Relaxed crystal structures

LiFe2F6 (C2), relaxed in r2SCAN+U:
{"group": "C2", "cell": {"a": 5.045, "b": 8.592, "c": 4.5, "beta": 90.09}, "sites": [["Li", "2a", 0, 0, 0], ["Fe", "2a", 0, 0.3339, 0], ["Fe", "2b", 0, 0.6684, 0.5], ["F", "4c", 0.1531, 0.8297, 0.75], ["F", "4c", 0.1639, 0.5079, 0.7486], ["F", "4c", 0.1811, 0.1674, 0.7482]]}

FeF4 (P21/c), relaxed in r2SCANh:
{"group": "P2_1/c", "cell": {"a": 5.395, "b": 4.92, "c": 5.31, "beta": 117.67}, "sites": [["Fe", "2a", 0, 0, 0], ["F", "4e", 0.8854, 0.3007, 0.1678], ["F", "4e", 0.3255, 0.1343, 0.1301]]}

LiFe2F7 (I212121), relaxed in r2SCAN+U:
{"group": "I2_12_12_1", "cell": {"a": 7.394, "b": 10.771, "c": 6.774}, "sites": [["Li", "4a", 0.4034, 0, 0.25], ["Fe", "4a", 0.9895, 0, 0.25], ["Fe", "4b", 0.25, 0.7508, 0], ["F", "4c", 0, 0.25, 0.5914], ["F", "8d", 0.9994, 0.9599, 0.5161], ["F", "8d", 0.2005, 0.117, 0.3088], ["F", "8d", 0.8145, 0.1302, 0.3054]]}

FeF3 (R-3c), relaxed in r2SCANh:
{"group": "R-3c", "cell": {"a": 5.149, "c": 13.354}, "sites": [["Fe", "6b", 0, 0, 0], ["F", "18e", 0.5971, 0, 0.25]]}
